Relaxed structures: Pm-3m ScF3(110) on I-42d CuGaS2(101)

4 cells of ScF3(110) on 3 of CuGaS2(101), with [1-1-2] along [1-3-1]; the film is strained by +2.9% and −1.3% in the plane and −1.9% along its normal. The learned potential PET-MAD placed the film on the substrate, for up to three pairs of terminations. DFT then relaxed up to 6 Å on each side of the interface, with the rest of the substrate held and the rest of the film rigid, and the same atoms of each slab alone.

The interface (30 Cu, 84 F, 30 Ga, 60 S and 28 Sc atoms), relaxed in r2SCAN+rVV10:
232
Lattice="7.9583 5.8653 0 -7.9583 5.8653 0 0 0 57.6" pbc="T T F"
S -1.647 1.563 7.284
S -4.299 7.428 7.284
S 1.006 7.428 7.284
Cu -0.073 0.267 7.838
Cu -2.726 6.132 7.838
Cu 2.58 6.132 7.838
Cu -0.305 2.854 8.49
Cu -2.958 8.719 8.49
Cu 2.348 8.719 8.49
S -6.537 4.95 8.79
S -1.231 4.95 8.79
S 4.074 4.95 8.79
Ga -5.22 6.821 9.241
Ga 0.085 6.821 9.241
Ga 5.391 6.821 9.241
S 1.361 2.685 9.947
S -1.292 8.55 9.947
S 4.013 8.55 9.947
Ga -2.66 4.486 10.536
Ga 2.645 4.486 10.536
Ga -0.008 10.351 10.536
S -3.987 6.245 11.121
S 1.318 6.245 11.121
S 6.624 6.245 11.121
Cu 0.001 2.138 11.698
Cu -2.652 8.004 11.698
Cu 2.654 8.004 11.698
S -1.324 3.899 12.297
S 3.982 3.899 12.297
S 1.329 9.764 12.297
Cu -5.306 5.665 12.889
Cu 0 5.665 12.889
Cu 5.306 5.665 12.889
S 1.326 1.565 13.478
S -1.326 7.43 13.478
S 3.979 7.43 13.478
Ga -2.653 3.332 14.072
Ga 2.653 3.332 14.072
Ga 0 9.197 14.072
S -3.982 5.098 14.663
S 1.324 5.098 14.663
S 6.629 5.098 14.663
Ga 0 0.999 15.255
Ga -2.653 6.865 15.255
Ga 2.653 6.865 15.255
S -1.326 2.767 15.849
S -3.979 8.632 15.849
S 1.326 8.632 15.849
Cu -5.306 4.532 16.438
Cu 0 4.532 16.438
Cu 5.306 4.532 16.438
S -6.629 6.298 17.029
S -1.324 6.298 17.029
S 3.982 6.298 17.029
Cu -2.653 2.199 17.621
Cu 2.653 2.199 17.621
Cu 0 8.065 17.621
S -3.979 3.964 18.21
S 1.326 3.964 18.21
S -1.326 9.83 18.21
Ga -2.653 5.732 18.804
Ga 2.653 5.732 18.804
Ga 0 11.597 18.804
S -1.329 1.633 19.395
S -3.982 7.498 19.395
S 1.324 7.498 19.395
Ga 0 3.399 19.987
Ga -2.653 9.264 19.987
Ga 2.653 9.264 19.987
S -6.632 5.166 20.58
S -1.326 5.166 20.58
S 3.979 5.166 20.58
Cu -5.306 6.931 21.17
Cu 0 6.932 21.17
Cu 5.306 6.931 21.17
S 1.329 2.832 21.761
S -1.324 8.698 21.761
S 3.982 8.698 21.761
Cu -2.653 4.599 22.353
Cu 2.653 4.599 22.353
Cu 0 10.464 22.353
S -3.979 6.364 22.942
S 1.326 6.364 22.942
S 6.632 6.364 22.942
Ga 0 2.266 23.536
Ga -2.653 8.131 23.536
Ga 2.653 8.131 23.536
S -1.329 4.032 24.127
S 3.977 4.032 24.127
S 1.324 9.898 24.127
Ga -5.301 5.8 24.721
Ga 0 5.796 24.723
Ga 5.287 5.815 24.696
S 1.33 1.704 25.317
S -1.34 7.539 25.343
S 3.959 7.568 25.325
Cu -2.656 3.464 25.884
Cu 2.651 3.475 25.902
Cu -0.018 9.324 25.895
S 6.637 5.258 26.431
S -3.971 5.224 26.492
S 1.309 5.225 26.513
Cu -0.014 1.138 27.084
Cu 2.614 7.016 27.094
Cu -2.584 6.918 27.192
S -3.873 8.771 27.597
S -1.312 2.932 27.655
S 1.254 8.744 27.686
Ga -5.347 4.641 28.218
Ga 5.324 4.749 28.213
Ga 0.024 4.691 28.333
S -6.638 6.41 28.866
S 3.91 6.403 28.869
Ga 2.555 2.402 29.141
S -1.323 6.376 29.093
Ga -2.811 2.386 29.258
Ga 0.027 8.2 29.592
S -1.261 10.133 29.902
S -4.105 4.07 30.024
S 1.349 4.046 30.066
F 1.615 7.378 30.44
F -1.624 1.766 30.604
F -4.524 7.608 30.682
F -0.579 7.92 31.44
Sc 2.516 6.043 31.695
F 4.552 5.989 31.833
Sc 6.59 6.015 31.829
Sc -5.257 6.052 31.806
F -7.291 6.034 31.862
Sc -1.309 6.124 31.983
F -3.292 5.985 32.168
F 0.628 5.817 32.37
F -1.407 4.322 32.925
F 2.725 4.463 32.997
F -5.388 4.516 33.084
F 2.663 7.512 33.073
F -1.37 10.355 33.118
F -5.403 7.439 33.211
F -1.35 1.51 33.288
F -1.566 7.232 33.557
Sc -1.368 3.103 34.534
Sc 2.612 3.128 34.523
F 0.622 3.182 34.535
F 0.618 8.928 34.507
Sc 2.609 8.958 34.523
F -3.362 3.127 34.552
F -3.366 9.022 34.589
Sc -1.378 8.965 34.573
F -1.364 1.646 35.935
F -5.343 4.579 35.935
F -1.364 4.579 35.935
F 2.615 4.579 35.935
F -5.343 7.512 35.935
F -1.364 7.512 35.935
F 2.615 7.512 35.935
F -1.364 10.444 35.935
F -7.333 6.045 37.333
Sc -5.343 6.045 37.333
F -3.354 6.045 37.333
Sc -1.364 6.045 37.333
F 0.625 6.045 37.333
Sc 2.615 6.045 37.333
F 4.604 6.045 37.333
Sc 6.594 6.045 37.333
F -1.364 1.646 38.731
F -5.343 4.579 38.731
F -1.364 4.579 38.731
F 2.615 4.579 38.731
F -5.343 7.512 38.731
F -1.364 7.512 38.731
F 2.615 7.512 38.731
F -1.364 10.444 38.731
F -3.354 3.113 40.129
Sc -1.364 3.113 40.129
F 0.625 3.113 40.129
Sc 2.615 3.113 40.129
F -3.354 8.978 40.129
Sc -1.364 8.978 40.129
F 0.625 8.978 40.129
Sc 2.615 8.978 40.129
F -1.364 1.646 41.527
F -5.343 4.579 41.527
F -1.364 4.579 41.527
F 2.615 4.579 41.527
F -5.343 7.512 41.527
F -1.364 7.512 41.527
F 2.615 7.512 41.527
F -1.364 10.444 41.527
F -7.333 6.045 42.925
Sc -5.343 6.045 42.925
F -3.354 6.045 42.925
Sc -1.364 6.045 42.925
F 0.625 6.045 42.925
Sc 2.615 6.045 42.925
F 4.604 6.045 42.925
Sc 6.594 6.045 42.925
F -1.364 1.646 44.323
F -5.343 4.579 44.323
F -1.364 4.579 44.323
F 2.615 4.579 44.323
F -5.343 7.512 44.323
F -1.364 7.512 44.323
F 2.615 7.512 44.323
F -1.364 10.444 44.323
F -3.351 3.117 45.649
F 0.628 3.117 45.649
F -3.351 8.982 45.649
F 0.628 8.982 45.649
Sc -1.362 3.112 45.705
Sc 2.617 3.112 45.705
Sc -1.362 8.978 45.705
Sc 2.617 8.978 45.705
F -1.364 1.782 47.201
F -5.343 4.454 47.194
F -1.364 4.454 47.194
F 2.615 4.454 47.194
F -5.343 7.647 47.201
F -1.364 7.647 47.201
F 2.616 7.647 47.201
F -1.364 10.319 47.194
F -7.33 6.063 48.206
F -3.351 6.063 48.206
F 0.628 6.063 48.206
F 4.607 6.063 48.206
Sc -5.341 6.042 48.398
Sc -1.362 6.042 48.398
Sc 2.617 6.042 48.398
Sc 6.596 6.042 48.398
F -5.346 5.992 50.226
F -1.367 5.992 50.226
F 2.612 5.992 50.226
F 6.591 5.992 50.226

The strained slab of Pm-3m ScF3(110) alone (84 F and 28 Sc atoms), relaxed in r2SCAN+rVV10:
112
Lattice="7.9583 5.8653 0 -7.9583 5.8653 0 0 0 33.6" pbc="T T F"
F -1.388 6.034 6.732
F 6.556 6.037 6.733
F -5.417 6.091 6.73
F 2.549 6.07 6.734
Sc -5.392 6.08 8.544
Sc -1.408 6.075 8.546
Sc 2.568 6.078 8.548
Sc 6.548 6.076 8.547
F -7.38 5.825 8.799
F 0.58 5.828 8.805
F -3.4 6.334 8.756
F 4.558 6.338 8.768
F -1.214 1.828 9.715
F 2.375 1.82 9.723
F -5.182 4.476 9.726
F -1.621 4.479 9.732
F 2.777 4.473 9.726
F -1.219 7.692 9.715
F 2.373 7.691 9.719
F -1.62 10.344 9.732
Sc -1.411 3.145 11.211
Sc 2.57 3.145 11.211
Sc -1.411 9.01 11.211
Sc 2.57 9.011 11.21
F -3.4 3 11.274
F 0.579 3.287 11.265
F -3.4 8.866 11.275
F 0.579 9.151 11.265
F -1.411 1.679 12.594
F -5.39 4.611 12.594
F -1.411 4.611 12.594
F 2.568 4.611 12.594
F -5.39 7.544 12.594
F -1.411 7.544 12.594
F 2.568 7.544 12.594
F -1.411 10.477 12.594
F -7.38 6.078 13.992
Sc -5.39 6.078 13.992
F -3.4 6.078 13.992
Sc -1.411 6.078 13.992
F 0.579 6.078 13.992
Sc 2.568 6.078 13.992
F 4.558 6.078 13.992
Sc 6.548 6.078 13.992
F -1.411 1.679 15.39
F -5.39 4.611 15.39
F -1.411 4.611 15.39
F 2.568 4.611 15.39
F -5.39 7.544 15.39
F -1.411 7.544 15.39
F 2.568 7.544 15.39
F -1.411 10.477 15.39
F -3.4 3.145 16.788
Sc -1.411 3.145 16.788
F 0.579 3.145 16.788
Sc 2.568 3.145 16.788
F -3.4 9.01 16.788
Sc -1.411 9.01 16.788
F 0.579 9.01 16.788
Sc 2.568 9.01 16.788
F -1.411 1.679 18.186
F -5.39 4.611 18.186
F -1.411 4.611 18.186
F 2.568 4.611 18.186
F -5.39 7.544 18.186
F -1.411 7.544 18.186
F 2.568 7.544 18.186
F -1.411 10.477 18.186
F -7.38 6.078 19.584
Sc -5.39 6.078 19.584
F -3.4 6.078 19.584
Sc -1.411 6.078 19.584
F 0.579 6.078 19.584
Sc 2.568 6.078 19.584
F 4.558 6.078 19.584
Sc 6.548 6.078 19.584
F -1.411 1.679 20.982
F -5.39 4.611 20.982
F -1.411 4.611 20.982
F 2.568 4.611 20.982
F -5.39 7.544 20.982
F -1.411 7.544 20.982
F 2.568 7.544 20.982
F -1.411 10.477 20.982
F -3.398 3.149 22.307
F 0.581 3.149 22.307
F -3.398 9.015 22.307
F 0.581 9.015 22.307
Sc -1.409 3.145 22.363
Sc 2.571 3.145 22.363
Sc -1.409 9.01 22.363
Sc 2.571 9.01 22.363
F -1.41 1.814 23.86
F -5.39 4.486 23.852
F -1.411 4.486 23.852
F 2.568 4.486 23.852
F -5.389 7.679 23.86
F -1.41 7.679 23.86
F 2.569 7.679 23.86
F -1.411 10.351 23.852
F -7.377 6.095 24.865
F -3.398 6.095 24.865
F 0.581 6.095 24.865
F 4.561 6.095 24.865
Sc -5.388 6.075 25.057
Sc -1.409 6.075 25.057
Sc 2.57 6.075 25.057
Sc 6.55 6.075 25.057
F -5.393 6.025 26.885
F -1.414 6.025 26.885
F 2.565 6.025 26.885
F 6.544 6.025 26.885

The interface (30 Cu, 84 F, 30 Ga, 60 S and 28 Sc atoms), relaxed in r2SCAN+rVV10:
232
Lattice="7.9583 5.8653 0 -7.9583 5.8653 0 0 0 57.6" pbc="T T F"
S -6.631 5.031 7.133
S -1.326 5.031 7.133
S 3.98 5.031 7.133
S 1.266 2.735 8.12
S -1.387 8.601 8.12
S 3.919 8.601 8.12
Ga -5.686 6.636 8.258
Ga -0.381 6.636 8.258
Ga 4.925 6.636 8.258
Ga -2.661 4.394 8.812
Ga 2.645 4.394 8.812
Ga -0.008 10.259 8.812
S -3.904 6.236 9.541
S 1.401 6.236 9.541
S 6.707 6.236 9.541
Cu 0.099 2.175 10.001
Cu -2.554 8.04 10.001
Cu 2.752 8.04 10.001
S -1.339 3.873 10.643
S 3.967 3.873 10.643
S 1.314 9.738 10.643
Cu -5.339 5.646 11.224
Cu -0.033 5.646 11.224
Cu 5.272 5.646 11.224
S 1.327 1.569 11.835
S -1.326 7.435 11.835
S 3.98 7.435 11.835
Ga -2.653 3.332 12.425
Ga 2.653 3.332 12.425
Ga 0 9.197 12.425
S -3.982 5.098 13.016
S 1.324 5.098 13.016
S 6.629 5.098 13.016
Ga 0 0.999 13.608
Ga -2.653 6.865 13.608
Ga 2.653 6.865 13.608
S -1.326 2.767 14.201
S -3.979 8.632 14.201
S 1.326 8.632 14.201
Cu -5.306 4.532 14.791
Cu 0 4.532 14.791
Cu 5.306 4.532 14.791
S -6.629 6.298 15.382
S -1.324 6.298 15.382
S 3.982 6.298 15.382
Cu -2.653 2.199 15.974
Cu 2.653 2.199 15.974
Cu 0 8.065 15.974
S -3.979 3.964 16.563
S 1.326 3.964 16.563
S -1.326 9.83 16.563
Ga -2.653 5.732 17.157
Ga 2.653 5.732 17.157
Ga 0 11.597 17.157
S -1.329 1.633 17.748
S -3.982 7.498 17.748
S 1.324 7.498 17.748
Ga 0 3.399 18.34
Ga -2.653 9.264 18.34
Ga 2.653 9.264 18.34
S -6.632 5.166 18.933
S -1.326 5.166 18.933
S 3.979 5.166 18.933
Cu -5.306 6.931 19.522
Cu 0 6.932 19.522
Cu 5.306 6.931 19.522
S 1.329 2.832 20.114
S -1.324 8.698 20.114
S 3.982 8.698 20.114
Cu -2.653 4.599 20.705
Cu 2.653 4.599 20.705
Cu 0 10.464 20.705
S -3.979 6.364 21.295
S 1.326 6.364 21.295
S 6.632 6.364 21.295
Ga 0 2.266 21.888
Ga -2.653 8.131 21.888
Ga 2.653 8.131 21.888
S -1.329 4.032 22.48
S 3.977 4.032 22.48
S 1.324 9.898 22.48
Ga -5.306 5.798 23.071
Ga 0 5.798 23.071
Ga 5.306 5.799 23.071
S 1.326 1.701 23.665
S -1.326 7.566 23.665
S 3.979 7.566 23.665
Cu -2.653 3.466 24.254
Cu 2.653 3.466 24.254
Cu 0 9.331 24.254
S -3.981 5.24 24.839
S 1.337 5.234 24.828
S 6.635 5.23 24.843
Cu -0.007 1.137 25.429
Cu 2.655 7 25.432
Cu -2.619 6.981 25.469
S -1.341 2.891 26.022
S -3.961 8.742 26.026
S 1.302 8.733 26.041
Ga 0.012 4.63 26.584
Ga -5.355 4.65 26.57
Ga 5.305 4.659 26.619
S -6.649 6.441 27.209
S -1.257 6.438 27.231
S 3.987 6.439 27.192
Ga -2.616 2.316 27.849
Ga 2.716 2.262 27.838
Ga 0.083 8.185 27.92
S -3.979 4.126 28.294
S 1.415 4.093 28.308
S -1.227 10.055 28.377
Cu -2.958 6.112 28.588
Cu -0.286 0.414 28.785
Cu 2.46 6.055 28.776
Cu -2.795 9.107 29.473
Cu -0.086 3.12 29.56
S -1.72 1.781 29.847
S -4.185 7.531 29.809
S 1.18 7.575 29.818
Cu 2.609 9.181 29.832
F 4.115 5.213 30.356
F -7.014 5.437 30.454
F 0.579 4.385 31.097
F -4.301 4.421 31.231
F -1.617 6.124 31.61
Sc -3.62 6.027 32.045
Sc 0.411 6.058 31.987
Sc 4.438 6.09 32.021
F 6.443 5.801 32.216
Sc -7.47 6.106 32.163
F 2.431 6.278 32.271
F -5.536 6.415 32.612
F 0.218 1.984 33.113
F 4.564 7.768 33.144
F -3.302 7.666 33.249
F 4.329 4.612 33.327
F 0.224 7.658 33.259
F 0.57 10.429 33.35
F -3.246 4.801 33.573
F 0.253 4.86 33.601
F 2.417 3.076 34.658
Sc -3.512 3.167 34.732
Sc 0.419 3.196 34.729
F 2.448 8.946 34.679
Sc -3.535 9 34.725
Sc 0.438 8.982 34.746
F -1.548 9.142 34.807
F -1.546 3.05 34.916
F 0.441 1.679 36.125
F -3.538 4.612 36.125
F 0.441 4.612 36.125
F 4.42 4.612 36.125
F -3.538 7.545 36.125
F 0.441 7.545 36.125
F 4.42 7.545 36.125
F 0.441 10.477 36.125
Sc -7.518 6.078 37.523
F -5.528 6.078 37.523
Sc -3.538 6.078 37.523
F -1.549 6.078 37.523
Sc 0.441 6.078 37.523
F 2.43 6.078 37.523
Sc 4.42 6.078 37.523
F 6.41 6.078 37.523
F 0.441 1.679 38.921
F -3.538 4.612 38.921
F 0.441 4.612 38.921
F 4.42 4.612 38.921
F -3.538 7.545 38.921
F 0.441 7.545 38.921
F 4.42 7.545 38.921
F 0.441 10.477 38.921
Sc -3.538 3.146 40.319
F -1.549 3.146 40.319
Sc 0.441 3.146 40.319
F 2.43 3.146 40.319
Sc -3.538 9.011 40.319
F -1.549 9.011 40.319
Sc 0.441 9.011 40.319
F 2.43 9.011 40.319
F 0.441 1.679 41.717
F -3.538 4.612 41.717
F 0.441 4.612 41.717
F 4.42 4.612 41.717
F -3.538 7.545 41.717
F 0.441 7.545 41.717
F 4.42 7.545 41.717
F 0.441 10.477 41.717
Sc -7.518 6.078 43.115
F -5.528 6.078 43.115
Sc -3.538 6.078 43.115
F -1.549 6.078 43.115
Sc 0.441 6.078 43.115
F 2.43 6.078 43.115
Sc 4.42 6.078 43.115
F 6.41 6.078 43.115
F 0.441 1.679 44.513
F -3.538 4.612 44.513
F 0.441 4.612 44.513
F 4.42 4.612 44.513
F -3.538 7.545 44.513
F 0.441 7.545 44.513
F 4.42 7.545 44.513
F 0.441 10.477 44.513
F -1.546 3.141 45.838
F 2.433 3.141 45.838
F -1.547 9.007 45.838
F 2.433 9.007 45.838
Sc -3.536 3.146 45.894
Sc 0.443 3.146 45.894
Sc -3.536 9.011 45.894
Sc 0.443 9.011 45.894
F 0.441 1.804 47.383
F -3.538 4.477 47.391
F 0.441 4.477 47.391
F 4.421 4.477 47.391
F -3.538 7.67 47.383
F 0.441 7.67 47.383
F 4.42 7.67 47.383
F 0.441 10.342 47.391
F -5.525 6.061 48.396
F -1.546 6.061 48.396
F 2.433 6.061 48.396
F 6.412 6.061 48.396
Sc -7.516 6.081 48.588
Sc -3.536 6.081 48.588
Sc 0.443 6.081 48.588
Sc 4.422 6.081 48.588
F -7.521 6.131 50.416
F -3.542 6.131 50.416
F 0.438 6.131 50.416
F 4.417 6.131 50.416
